Relaxed surfaces of Ag2Cr3TaS8 (R-3m)

Miller indices refer to the conventional cell with roughly a = 7.4 Å, c = 17.4 Å. A slab's termination, or an adsorbate's site, needn't be the most stable one. Unless it was free, the lattice is the bulk crystal's, which may come from another functional.

A (02-21) slab (8 Ag, 12 Cr, 32 S and 4 Ta atoms, net moment 1.9 μB), relaxed in r2SCAN with the first 22 atoms held:
56
Lattice="7.3079 0 0 3.6539 11.8738 0 0 0 27.3562" pbc="T T F"
Cr 7.308 3.25 11.454
Cr 5.481 9.186 11.454
Cr 9.135 9.186 11.454
Ag 3.654 1.048 11.852
S 3.654 10.696 12.053
S 1.656 4.812 12.345
S 5.652 4.812 12.345
S 7.308 10.529 12.284
Ta 7.308 6.499 13.011
S 7.308 2.469 13.739
S 5.652 8.186 13.678
S 8.964 8.186 13.678
S 3.654 2.302 13.97
Ag 7.308 0.076 14.171
Cr 1.827 3.812 14.568
Cr 5.481 3.812 14.568
Cr 7.308 9.749 14.568
Ag 3.654 7.547 14.966
S 7.308 5.321 15.167
S 3.654 5.155 15.398
S 5.652 11.311 15.459
S 8.964 11.311 15.459
S 4.349 7.45 7.289
S 3.583 1.517 7.36
S 7.276 1.14 7.651
Ag 7.501 11.208 8.194
Cr 1.827 2.626 8.502
Cr 5.37 2.574 8.528
S 3.618 4.099 8.776
Ag 5.923 6.287 8.826
Cr 3.919 8.76 8.827
S 7.192 4.087 9.137
S 9.348 10.006 9.185
S 5.496 10.255 9.312
Ta 10.95 11.867 9.669
S 5.698 1.629 10.627
S 1.601 1.663 10.602
S 7.274 7.587 10.813
S 3.668 7.753 10.793
Ag 3.663 5.232 10.902
Ta 3.757 1.105 16.221
S 1.965 2.747 16.769
S 5.285 2.89 16.884
S 3.665 8.965 16.929
S 7.269 8.965 16.883
Ag 6.599 6.591 17.302
Cr 3.489 4.392 17.55
Cr 5.514 10.469 17.573
Ag 7.256 1.756 17.751
Cr 9.14 10.297 17.768
S 8.905 5.693 18.168
S 7.312 11.864 18.371
Ta 3.087 7.366 18.548
S 3.732 11.466 18.702
S 4.857 5.921 18.961
S 9.391 8.828 19.909

A (02-21) slab (8 Ag, 12 Cr, 32 S and 4 Ta atoms), relaxed in r2SCAN with the first 22 atoms held:
56
Lattice="7.3079 0 0 3.6539 11.8738 0 0 0 27.3562" pbc="T T F"
Cr 7.308 3.25 11.454
Cr 5.481 9.186 11.454
Cr 9.135 9.186 11.454
Ag 3.654 1.048 11.852
S 3.654 10.696 12.053
S 1.656 4.812 12.345
S 5.652 4.812 12.345
S 7.308 10.529 12.284
Ta 7.308 6.499 13.011
S 7.308 2.469 13.739
S 5.652 8.186 13.678
S 8.964 8.186 13.678
S 3.654 2.302 13.97
Ag 7.308 0.076 14.171
Cr 1.827 3.812 14.568
Cr 5.481 3.812 14.568
Cr 7.308 9.749 14.568
Ag 3.654 7.547 14.966
S 7.308 5.321 15.167
S 3.654 5.155 15.398
S 5.652 11.311 15.459
S 8.964 11.311 15.459
S 3.627 1.578 7.293
S 4.768 7.442 7.276
S 7.299 1.129 7.663
Ag 7.414 11.294 8.21
Cr 1.882 2.619 8.51
Cr 5.395 2.595 8.52
Cr 3.875 8.802 8.626
Ag 6.228 6.213 8.737
S 3.645 4.094 8.827
S 7.27 4.035 9.159
S 9.282 10.133 9.229
S 5.455 10.303 9.32
Ta 10.917 11.872 9.682
S 1.609 1.671 10.614
S 5.685 1.664 10.631
S 3.661 7.82 10.696
S 7.28 7.586 10.82
Ag 3.664 5.337 10.904
Ta 3.765 1.11 16.21
S 1.964 2.743 16.771
S 5.289 2.89 16.887
S 3.665 8.966 16.93
S 7.269 8.967 16.888
Ag 6.603 6.591 17.296
Cr 3.487 4.391 17.544
Cr 5.515 10.471 17.574
Ag 7.258 1.755 17.758
Cr 9.138 10.298 17.771
S 8.907 5.689 18.165
S 7.312 11.869 18.365
Ta 3.087 7.366 18.545
S 3.732 11.466 18.706
S 4.858 5.918 18.951
S 9.392 8.825 19.909

A (11-23) slab (16 Ag, 24 Cr, 64 S and 8 Ta atoms), relaxed in r2SCAN with the first 46 atoms held:
112
Lattice="12.6576 0 0 4.2192 13.7819 0 0 0 28.4722" pbc="T T F"
Ag 6.329 3.596 11.728
Ag 8.438 10.487 11.728
S 3.066 0.831 11.952
S 5.175 7.722 11.952
S 9.394 0.649 12.242
S 4.021 4.323 12.183
S 11.504 7.54 12.242
S 6.131 11.214 12.183
S 10.548 4.497 12.292
S 12.658 11.388 12.292
Cr 12.658 5.493 12.915
Cr 14.767 12.384 12.915
S 2.11 6.488 13.537
S 4.219 13.379 13.537
S 1.154 3.445 13.587
S 8.636 6.662 13.646
S 3.263 10.336 13.587
S 10.746 13.553 13.646
S 7.482 3.264 13.877
S 9.592 10.155 13.877
Ag 4.219 0.498 14.101
Ag 6.329 7.389 14.101
Ta 8.438 1.078 14.463
Cr 3.164 4.524 14.463
Cr 9.493 4.524 14.463
Ta 10.548 7.969 14.463
Cr 5.274 11.415 14.463
Cr 11.603 11.415 14.463
Ag 12.658 1.658 14.826
Ag 14.767 8.549 14.826
S 11.504 5.784 15.05
S 13.614 12.675 15.05
S 10.35 2.386 15.281
S 5.175 5.603 15.34
S 12.46 9.277 15.281
S 7.285 12.494 15.34
S 4.219 2.56 15.39
S 6.329 9.451 15.39
Cr 6.329 3.555 16.012
Cr 8.438 10.446 16.012
S 8.438 4.551 16.635
S 10.548 11.442 16.635
S 7.482 1.508 16.685
S 2.307 4.725 16.744
S 9.592 8.399 16.685
S 4.417 11.616 16.744
S 6.909 3.606 7.169
S 8.935 10.374 7.206
S 5.361 0.169 7.594
S 7.502 7.049 7.648
Cr 7.321 1.479 8.389
Cr 9.463 8.353 8.407
Ag 5.009 4.001 8.538
Ag 7.145 11.267 8.461
Ta 8.329 4.966 8.62
Ta 10.302 11.885 8.589
Cr 3.454 8.317 8.733
S 11.425 9.708 8.72
S 9.313 2.778 8.785
S 10.385 6.152 9.048
S 12.404 13.04 9.023
S 3.128 2.656 9.17
S 4.266 6.31 9.187
S 5.292 9.529 9.164
S 6.29 13.315 9.225
Cr 4.11 0.58 9.813
Cr 6.358 7.437 9.85
S 6.314 1.523 10.468
S 8.443 8.417 10.476
S 14.966 8.599 10.63
S 12.817 1.689 10.696
S 13.768 5.228 10.723
S 7.442 5.451 10.697
S 15.844 12.109 10.664
S 9.514 12.375 10.698
Ag 10.481 2.458 10.902
Ag 12.565 9.367 10.859
Ta 1.951 3.037 11.206
Cr 3.181 6.399 11.411
Cr 9.545 6.458 11.401
Ta 4.176 10.144 11.431
Cr 5.299 13.367 11.354
Cr 11.629 13.36 11.383
S 1.253 1.322 16.912
S 3.398 8.18 16.901
Ag 12.44 5.414 17.241
Ag 14.667 12.315 17.183
Cr 9.585 2.527 17.444
Ta 4.249 5.775 17.509
Cr 11.702 9.45 17.454
Cr 5.295 9.57 17.529
Ag 10.131 13.625 17.498
Cr 3.129 2.621 17.635
Ag 8.326 6.647 17.766
Ta 6.392 12.917 17.823
S 7.356 10.746 18.21
S 5.286 3.833 18.278
S 6.108 7.382 18.431
S 10.509 0.66 18.534
S 11.347 3.57 18.518
S 13.521 10.49 18.528
S 3.912 0.555 18.563
S 12.648 7.532 18.59
Cr 12.673 1.648 18.832
Cr 14.751 8.529 18.783
S 1.858 2.876 19.674
Ag 13.525 5.118 19.716
S 3.118 6.439 19.727
S 4.036 9.727 19.719
Ag 15.559 12.063 19.732
S 5.094 13.284 19.726
Cr 4.854 7.74 20.24

A (10-14) slab (12 Ag, 18 Cr, 48 S and 6 Ta atoms), relaxed in r2SCAN with the first 28 atoms held:
84
Lattice="7.3079 0 0 0 20.5271 0 0 0 24.18" pbc="T T F"
S 1.656 0.235 11.101
S 5.652 0.235 11.101
Cr 1.827 2.673 11.091
Cr 5.481 2.673 11.091
S 1.998 5.112 11.08
S 5.31 5.112 11.08
Ag 0 6.548 11.129
Ag 3.654 9.062 11.053
S 1.656 10.498 11.101
S 5.652 10.498 11.101
Cr 1.827 12.937 11.091
Cr 5.481 12.937 11.091
S 1.998 15.375 11.08
S 5.31 15.375 11.08
Ag 0 16.812 11.129
Ag 3.654 19.325 11.053
S 0 2.474 12.656
S 3.654 2.754 12.713
S 0 12.738 12.656
S 3.654 13.017 12.713
Cr 0 0.072 12.892
Ta 3.654 5.203 12.892
Cr 0 10.335 12.892
Ta 3.654 15.467 12.892
S 3.654 7.653 13.071
S 0 7.932 13.127
S 3.654 17.917 13.071
S 0 18.196 13.127
S 1.657 10.134 7.342
S 5.651 10.134 7.342
S 1.657 20.397 7.342
S 5.651 20.397 7.342
S 2.066 5.608 7.432
S 5.242 5.608 7.432
S 2.066 15.872 7.432
S 5.242 15.872 7.432
Cr 1.774 7.799 7.857
Cr 5.533 7.799 7.857
Cr 1.774 18.063 7.857
Cr 5.533 18.063 7.857
Ag 0 4.514 7.965
Ag 0 14.777 7.965
Ag 3.654 0.922 8.186
Ag 3.654 11.186 8.186
Ta 0 0.179 8.966
Ta 0 10.443 8.966
S 3.654 7.646 9.126
S 3.654 17.91 9.126
Cr 3.654 5.27 9.204
Cr 3.654 15.534 9.204
S 0 8.013 9.269
S 0 18.277 9.269
S 0 2.578 9.447
S 0 12.842 9.447
S 3.654 2.88 9.522
S 3.654 13.144 9.522
S 1.802 5.291 14.586
S 5.506 5.291 14.586
S 1.856 10.236 14.565
S 5.451 10.236 14.565
S 1.802 15.554 14.586
S 5.506 15.554 14.586
S 1.856 20.499 14.565
S 5.451 20.499 14.565
Cr 1.827 7.726 14.7
Cr 5.481 7.726 14.7
Cr 1.827 17.989 14.7
Cr 5.481 17.989 14.7
Ag 0 3.002 15.118
Ag 0 13.266 15.118
Ag 3.654 2.26 15.166
Ag 3.654 12.524 15.166
Cr 3.654 5.242 15.834
Cr 3.654 15.505 15.834
Ta 0 10.135 15.928
Ta 0 20.398 15.928
S 3.654 7.439 16.323
S 3.654 17.703 16.323
S 0 7.87 16.473
S 0 18.133 16.473
S 3.654 3.644 17.173
S 3.654 13.907 17.173
S 0 1.657 17.264
S 0 11.92 17.264

A (01-12) slab (8 Ag, 12 Cr, 32 S and 4 Ta atoms), relaxed in r2SCAN with the first 26 atoms held:
56
Lattice="7.3079 0 0 0 14.4133 0 0 0 25.1615" pbc="T T F"
S 1.656 2.014 11.143
S 5.652 2.014 11.143
S 1.656 9.22 11.143
S 5.652 9.22 11.143
Ta 0 0.204 11.271
Cr 0 3.807 11.271
Ta 0 7.411 11.271
Cr 0 11.014 11.271
S 1.656 5.601 11.399
S 5.652 5.601 11.399
S 1.656 12.808 11.399
S 5.652 12.808 11.399
Ag 3.654 1.994 12.581
Ag 3.654 9.2 12.581
S 0 0.073 13.724
S 0 4.09 13.669
S 0 7.28 13.724
S 0 11.297 13.669
Cr 1.827 5.66 13.836
Cr 5.481 5.66 13.836
Cr 1.827 12.866 13.836
Cr 5.481 12.866 13.836
S 3.654 4.04 13.949
S 3.654 11.246 13.949
S 3.654 0.023 14.004
S 3.654 7.229 14.004
Ag 0 5.504 8.046
S 3.654 0.357 8.502
S 3.654 3.345 8.511
S 3.654 7.724 8.507
S 3.654 10.71 8.469
S 0 3.322 8.796
S 0 7.688 8.817
S 0 0.172 8.907
Cr 1.914 1.828 8.879
Cr 5.394 1.828 8.879
Cr 1.897 9.267 8.863
Cr 5.411 9.267 8.863
S 0 10.824 8.877
Ag 3.654 5.543 9.586
Ag 3.654 12.727 9.825
Ag 0 2.117 15.186
Ag 0 9.352 15.262
Ta 3.654 3.662 16.202
Ta 3.654 11.145 16.204
Cr 3.654 0.252 16.284
Cr 3.654 7.687 16.283
S 2.196 5.726 16.432
S 5.112 5.726 16.432
S 2 12.935 16.411
S 5.308 12.935 16.411
S 2.019 2.103 16.692
S 5.289 2.103 16.692
S 2.075 9.403 16.715
S 5.233 9.403 16.715
Ag 0 5.706 17.054

A (11-26) slab (20 Ag, 30 Cr, 80 S and 10 Ta atoms), relaxed in r2SCAN with the first 54 atoms held:
140
Lattice="12.6576 0 0 4.2192 18.7125 0 0 0 26.3084" pbc="T T F"
S 2.11 9.06 11.183
S 10.548 18.416 11.183
S 8.636 9.188 11.343
S 4.417 18.544 11.343
Cr 3.164 6.899 11.407
Cr 9.493 6.899 11.407
Cr 5.274 16.256 11.407
Cr 11.603 16.256 11.407
S 10.35 4.611 11.47
S 6.131 13.967 11.47
S 4.219 4.739 11.631
S 12.658 14.095 11.631
Ag 10.548 0.367 12.013
Ag 6.329 9.723 12.013
S 11.504 7.894 12.377
S 7.285 17.251 12.377
Ta 2.11 0.794 12.548
S 7.482 3.318 12.504
Cr 6.329 5.472 12.548
Ta 10.548 10.151 12.548
S 3.263 12.674 12.504
Cr 14.767 14.829 12.548
S 5.175 7.627 12.591
S 13.614 16.983 12.591
S 1.154 3.05 12.718
S 9.592 12.407 12.718
Ag 6.329 1.221 13.082
Ag 14.767 10.578 13.082
S 8.438 6.206 13.465
S 4.219 15.562 13.465
S 2.307 6.334 13.625
S 10.746 15.69 13.625
Cr 3.164 4.045 13.689
Cr 9.493 4.045 13.689
Cr 5.274 13.402 13.689
Cr 11.603 13.402 13.689
S 4.021 1.757 13.752
S 12.46 11.113 13.752
S 10.548 1.885 13.912
S 6.329 11.241 13.912
Ag 12.658 6.869 14.295
Ag 8.438 16.226 14.295
S 5.175 5.04 14.659
S 13.614 14.397 14.659
S 1.154 0.464 14.786
Cr 12.658 2.618 14.829
Ta 4.219 7.297 14.829
S 9.592 9.82 14.786
Cr 8.438 11.975 14.829
Ta 12.658 16.653 14.829
S 11.504 4.773 14.873
S 7.285 14.129 14.873
S 7.482 0.196 15
S 3.263 9.553 15
S 2.701 5.019 7.232
S 10.979 14.46 7.18
S 11.878 0.129 7.774
S 7.723 9.414 7.778
S 13.793 8.797 7.976
S 5.309 12.844 7.958
S 9.534 18.221 8.001
S 9.738 3.912 8.154
Ag 6.274 14.934 8.329
Ta 2.215 6.787 8.482
Ta 10.611 16.209 8.486
Cr 11.055 2.094 8.688
S 13.223 2.702 8.695
Cr 6.892 11.322 8.739
S 9.045 12 8.709
Ag 6.703 7.57 8.877
Ag 15.126 16.974 8.882
S 6.41 2.688 9.093
S 14.753 11.996 9.191
S 12.628 16.997 9.247
Cr 0.997 0.497 9.267
Cr 7.236 0.481 9.26
Ag 3.738 3.855 9.307
S 4.205 7.634 9.263
S 10.547 7.602 9.29
Cr 9.508 9.74 9.283
Cr 3.028 9.78 9.26
S 6.354 17.067 9.283
Ag 11.774 13.269 9.373
Ta 8.369 3.584 10.02
S 9.291 1.329 10.125
Ta 3.991 12.876 10.1
S 5.05 10.663 10.156
S 3.095 1.242 10.315
Cr 12.579 8.378 10.265
S 11.55 10.573 10.331
Cr 8.399 17.789 10.287
S 7.493 5.871 10.407
S 13.719 6.157 10.366
S 15.954 15.227 10.357
S 9.472 15.541 10.372
Ag 12.544 3.878 10.707
Ag 8.301 13.218 10.666
Ag 4.339 17.035 15.45
Ag 8.612 7.606 15.464
S 2.116 3.368 15.781
S 10.556 12.721 15.782
S 6.199 8.35 15.854
S 14.616 17.705 15.853
Cr 9.478 1.238 15.997
S 8.539 3.475 16.028
Cr 5.244 10.591 15.982
S 4.332 12.818 16.02
Cr 3.203 1.179 16.101
Cr 11.668 10.554 16.09
S 12.655 8.377 16.231
S 8.461 17.736 16.235
Ta 10.617 4.336 16.927
S 2.921 6.891 16.894
S 11.366 16.238 16.893
Ag 5.993 4.244 17.046
Cr 2.148 9.253 16.981
Ag 14.467 13.604 17.036
Ta 6.387 13.791 16.955
Cr 10.592 18.613 16.984
S 11.503 2.149 17.072
S 7.236 11.495 17.057
S 5.199 1.843 17.236
S 13.656 11.207 17.221
Ag 1.243 5.017 17.317
Ag 9.681 14.375 17.311
S 4.983 15.669 17.389
S 9.198 6.301 17.477
Cr 4.882 7.668 17.518
Cr 13.326 17.011 17.526
Ag 8.464 9.359 17.741
Cr 11.059 7.593 17.773
Cr 6.851 16.976 17.77
S 2.19 0.381 18.076
S 8.458 0.406 18.083
S 4.229 9.769 18.081
S 10.8 9.783 18.239
S 11.918 5.505 18.581
S 5.878 6.241 18.628
S 7.727 14.847 18.609
S 14.312 15.567 18.624

A (01-15) slab (16 Ag, 24 Cr, 64 S and 8 Ta atoms), relaxed in r2SCAN with the first 44 atoms held:
112
Lattice="7.3079 0 0 0 24.1159 0 0 0 27.166" pbc="T T F"
Cr 1.827 4.058 11.402
Cr 5.481 4.058 11.402
Ta 3.654 10.087 11.402
Cr 1.827 16.116 11.402
Cr 5.481 16.116 11.402
Ta 0 22.145 11.402
Ag 3.654 0.206 11.826
Ag 0 12.264 11.826
S 0 2.567 11.918
S 3.654 14.625 11.918
S 3.654 2.64 12.193
S 0 14.698 12.193
S 1.998 8.504 12.288
S 5.31 8.504 12.288
S 1.656 20.562 12.288
S 5.652 20.562 12.288
Cr 3.654 6.826 12.935
Cr 0 18.884 12.935
S 1.998 5.149 13.583
S 5.31 5.149 13.583
S 1.656 17.207 13.583
S 5.652 17.207 13.583
S 3.654 11.013 13.677
S 0 23.071 13.677
Ag 0 1.389 14.045
S 0 11.086 13.953
Ag 3.654 13.447 14.045
S 3.654 23.144 13.953
Ta 3.654 3.565 14.469
Cr 1.827 9.594 14.469
Cr 5.481 9.594 14.469
Ta 0 15.623 14.469
Cr 1.827 21.652 14.469
Cr 5.481 21.652 14.469
Ag 0 5.742 14.892
Ag 3.654 17.8 14.892
S 3.654 8.103 14.985
S 0 20.161 14.985
S 0 8.176 15.26
S 3.654 20.234 15.26
S 1.998 1.982 15.354
S 5.31 1.982 15.354
S 1.656 14.04 15.354
S 5.652 14.04 15.354
S 0.698 5.81 7.202
S 4.352 17.868 7.202
S 7.288 11.728 7.309
S 3.634 23.786 7.309
S 0.008 0.052 7.774
S 3.662 12.11 7.774
Ag 3.758 1.893 8.04
Ag 0.104 13.95 8.04
Cr 1.788 10.716 8.471
Cr 5.509 10.671 8.451
Cr 1.855 22.729 8.451
Cr 5.442 22.774 8.471
S 0.024 9.139 8.663
S 3.678 21.197 8.663
Ta 0.175 4.439 8.856
Ag 2.281 6.848 8.93
Ta 3.829 16.497 8.856
Ag 5.935 18.906 8.93
S 5.618 3.073 9.075
S 1.964 15.131 9.075
S 1.837 2.9 9.238
S 3.588 9.13 9.169
S 5.49 14.958 9.238
S 7.242 21.188 9.169
Cr 0.019 1.295 9.832
Cr 3.672 13.353 9.832
S 5.295 11.731 10.517
S 2.022 11.774 10.533
S 1.642 23.789 10.517
S 5.676 23.832 10.533
S 0.005 5.596 10.838
S 3.616 5.604 10.801
Ag 0.003 8.177 10.849
S 3.659 17.654 10.838
S 7.269 17.662 10.801
Ag 3.657 20.235 10.849
Cr 3.661 0.341 16.051
Cr 0.008 12.399 16.051
S 3.597 4.595 16.64
S 7.251 16.653 16.64
S 1.616 10.698 16.733
S 5.658 10.77 16.659
S 2.004 22.828 16.659
S 5.269 22.756 16.733
S 0.052 4.619 17.037
S 3.705 16.677 17.037
Ag 3.254 7.052 17.227
Ag 6.908 19.11 17.227
Cr 1.826 2.987 17.426
Ta 7.262 8.996 17.399
Cr 5.48 15.045 17.426
Ta 3.608 21.054 17.399
Cr 5.48 3.151 17.605
Ag 3.633 11.792 17.594
Cr 1.826 15.209 17.605
Ag 7.287 23.85 17.594
S 3.641 1.604 18.112
S 7.295 13.662 18.112
S 5.371 7.991 18.358
S 1.717 20.049 18.358
S 0.064 1.942 18.481
S 3.718 14 18.481
Cr 6.678 6.11 18.682
S 1.303 7.607 18.68
Cr 3.024 18.168 18.682
S 4.957 19.665 18.68
S 5.5 4.497 19.537
S 1.846 16.555 19.537

A (11-23) slab (16 Ag, 24 Cr, 64 S and 8 Ta atoms, net moment 0.3 μB), relaxed in r2SCAN with the first 44 atoms held:
112
Lattice="12.6576 0 0 4.2192 13.7819 0 0 0 27.3416" pbc="T T F"
Ta 6.329 1.938 11.474
Cr 7.384 5.383 11.474
Cr 13.712 5.383 11.474
Ta 8.438 8.828 11.474
Cr 9.493 12.274 11.474
Cr 15.822 12.274 11.474
Ag 10.548 2.518 11.837
Ag 12.658 9.408 11.837
S 9.394 6.643 12.061
S 11.504 13.534 12.061
S 8.241 3.245 12.292
S 10.35 10.136 12.292
S 2.11 3.419 12.401
S 3.066 6.462 12.351
S 4.219 10.31 12.401
S 5.175 13.353 12.351
Cr 4.219 4.414 13.023
Cr 6.329 11.305 13.023
S 6.329 5.41 13.646
S 8.438 12.301 13.646
S 5.373 2.367 13.696
S 7.482 9.258 13.696
S 12.855 5.584 13.755
S 14.965 12.475 13.755
S 11.702 2.185 13.986
S 13.811 9.076 13.986
Ag 10.548 6.311 14.21
Ag 12.658 13.202 14.21
Ta 0 0 14.572
Cr 1.055 3.445 14.572
Cr 7.384 3.445 14.572
Ta 2.11 6.891 14.572
Cr 3.164 10.336 14.572
Cr 9.493 10.336 14.572
Ag 4.219 0.58 14.935
Ag 6.329 7.471 14.935
S 3.066 4.706 15.159
S 5.175 11.597 15.159
S 1.912 1.307 15.39
S 9.394 4.524 15.449
S 4.021 8.198 15.39
S 11.504 11.415 15.449
S 8.438 1.481 15.499
S 10.548 8.372 15.499
S 4.154 1.545 7.148
S 11.065 2.536 7.147
S 13.001 9.315 7.228
S 11.705 6.022 7.7
S 13.7 12.944 7.682
Cr 11.454 0.519 8.406
Ag 9.139 3.165 8.368
Cr 13.671 7.303 8.446
Ag 11.153 10.279 8.364
Ta 12.427 3.902 8.63
Ta 14.343 10.763 8.554
Cr 5.313 0.745 8.737
S 0.812 1.731 8.818
Ag 3.87 3.304 8.846
Cr 7.627 7.377 8.816
S 2.964 8.728 8.763
S 3.773 12.064 8.86
S 1.902 5.032 9.055
Ag 5.96 11.421 9.217
S 10.448 12.393 9.244
S 7.393 1.625 9.254
S 8.441 5.28 9.27
S 9.563 8.552 9.251
Cr 10.526 6.41 9.883
Cr 12.596 13.313 9.89
S 10.515 0.462 10.529
S 12.66 7.345 10.55
S 11.605 4.375 10.726
S 13.673 11.271 10.704
S 4.343 0.644 10.827
S 5.323 4.111 10.81
S 6.446 7.568 10.781
S 7.536 11.034 10.853
Ag 1.936 1.422 10.975
Ag 4.024 8.311 10.957
Cr 10.519 2.519 16.138
Cr 12.644 9.41 16.119
S 11.703 0.384 16.756
S 12.688 3.448 16.768
S 6.523 3.744 16.763
S 13.77 7.276 16.751
S 14.79 10.349 16.753
S 8.636 10.598 16.793
S 5.478 0.242 16.975
S 7.565 7.204 17.05
Ag 4.119 4.177 17.408
Cr 1.176 1.407 17.532
Cr 3.2 8.331 17.516
Ag 6.22 11.113 17.5
Ag 12.139 5.615 17.64
Cr 9.566 8.508 17.556
Ag 14.315 12.534 17.607
Cr 7.304 1.63 17.687
Ta 8.419 4.964 17.97
Ta 10.561 11.839 17.957
S 9.427 2.831 18.323
S 11.561 9.673 18.315
S 4.004 6.387 18.478
S 6.347 13.361 18.499
S 2.925 2.414 18.603
S 5.029 9.258 18.611
S 12.32 13.301 18.63
S 10.172 6.499 18.668
Cr 6.051 7.196 18.784
Cr 4.294 0.542 18.905
S 6.017 1.779 19.62
S 9.206 12.179 19.743
S 7.064 5.279 19.769

A (11-26) slab (20 Ag, 30 Cr, 80 S and 10 Ta atoms), relaxed in r2SCAN with the first 54 atoms held:
140
Lattice="12.6576 0 0 4.2192 18.7125 0 0 0 25.9256" pbc="T T F"
S 12.658 8.265 11.183
S 8.438 17.622 11.183
S 6.527 8.393 11.343
S 14.965 17.75 11.343
Cr 7.384 6.105 11.407
Cr 13.712 6.105 11.407
Cr 9.493 15.461 11.407
Cr 15.822 15.461 11.407
S 8.241 3.817 11.47
S 4.021 13.173 11.47
S 2.11 3.945 11.631
S 10.548 13.301 11.631
Ag 4.219 8.929 12.013
Ag 12.658 18.285 12.013
S 9.394 7.1 12.377
S 5.175 16.456 12.377
Ta 0 0 12.548
S 5.373 2.524 12.504
Cr 4.219 4.678 12.548
Ta 8.438 9.356 12.548
S 13.811 11.88 12.504
Cr 12.658 14.034 12.548
S 3.066 6.833 12.591
S 11.504 16.189 12.591
S 11.702 2.256 12.718
S 7.482 11.612 12.718
Ag 4.219 0.427 13.082
Ag 12.658 9.783 13.082
S 6.329 5.411 13.465
S 14.767 14.768 13.465
S 12.855 5.539 13.625
S 8.636 14.896 13.625
Cr 1.055 3.251 13.689
Cr 7.384 3.251 13.689
Cr 3.164 12.607 13.689
Cr 9.493 12.607 13.689
S 1.912 0.963 13.752
S 10.35 10.319 13.752
S 8.438 1.091 13.912
S 4.219 10.447 13.912
Ag 10.548 6.075 14.295
Ag 6.329 15.431 14.295
S 3.066 4.246 14.659
S 11.504 13.602 14.659
Cr 10.548 1.824 14.829
Ta 2.11 6.502 14.829
S 7.482 9.026 14.786
Cr 6.329 11.18 14.829
Ta 10.548 15.858 14.829
S 15.921 18.382 14.786
S 9.394 3.979 14.873
S 5.175 13.335 14.873
S 13.811 8.758 15
S 9.592 18.115 15
S 13.155 4.256 7.203
S 8.935 13.612 7.202
S 5.589 8.646 7.745
S 14.027 18.002 7.745
S 7.375 2.699 7.945
S 3.156 12.055 7.945
S 11.669 8.029 7.983
S 7.45 17.385 7.983
Ag 8.377 4.767 8.329
Ag 4.158 14.124 8.329
Ta 12.746 6.02 8.483
Ta 8.527 15.376 8.483
Cr 8.946 1.18 8.719
S 11.093 1.884 8.694
Cr 4.727 10.536 8.719
S 6.874 11.24 8.694
Ag 4.582 6.811 8.868
Ag 13.02 16.167 8.868
S 4.198 1.853 9.198
S 12.636 11.209 9.198
S 2.091 6.843 9.251
S 8.477 6.899 9.282
Cr 7.353 9.031 9.265
Cr 13.574 9.002 9.26
S 10.529 16.199 9.251
S 4.258 16.256 9.282
Cr 9.354 18.358 9.26
Cr 15.792 18.387 9.265
Ag 1.379 3.096 9.355
Ag 9.818 12.452 9.355
Ta 6.094 2.744 10.122
Ta 14.533 12.1 10.122
S 7.148 0.516 10.16
S 2.929 9.872 10.16
S 0.989 0.438 10.301
Cr 10.518 7.624 10.284
S 9.427 9.794 10.301
Cr 6.298 16.98 10.284
S 5.401 5.083 10.358
S 11.594 5.379 10.368
S 13.839 14.439 10.358
S 7.375 14.735 10.368
Ag 10.418 3.07 10.693
Ag 6.199 12.426 10.693
Ag 6.497 6.855 15.504
Ag 14.936 16.211 15.504
S 12.67 2.569 15.773
S 4.082 7.532 15.84
S 8.45 11.925 15.773
S 12.521 16.888 15.84
Cr 7.373 0.433 15.996
S 6.444 2.659 16.001
Cr 3.154 9.79 15.996
S 14.882 12.015 16.001
Cr 1.093 0.377 16.109
Cr 9.532 9.733 16.109
S 10.567 7.579 16.237
S 6.348 16.935 16.237
Ta 8.523 3.575 16.95
S 13.48 6.086 16.888
Ta 4.303 12.931 16.95
S 9.261 15.442 16.888
Ag 3.918 3.422 17.039
Cr 12.699 8.454 16.982
Ag 12.357 12.778 17.039
Cr 8.48 17.811 16.982
S 9.382 1.348 17.052
S 5.163 10.704 17.052
S 3.087 1.039 17.236
S 11.526 10.395 17.236
Ag 11.803 4.212 17.312
Ag 7.583 13.568 17.312
S 7.074 5.469 17.45
S 15.512 14.826 17.45
Cr 2.783 6.865 17.516
Cr 11.221 16.221 17.516
Cr 8.927 6.805 17.748
Cr 4.707 16.161 17.748
S 8.493 8.93 18.058
S 2.128 8.964 18.081
S 4.274 18.286 18.058
S 10.567 18.32 18.081
S 9.837 4.706 18.581
S 3.75 5.41 18.607
S 5.618 14.062 18.581
S 12.188 14.766 18.607
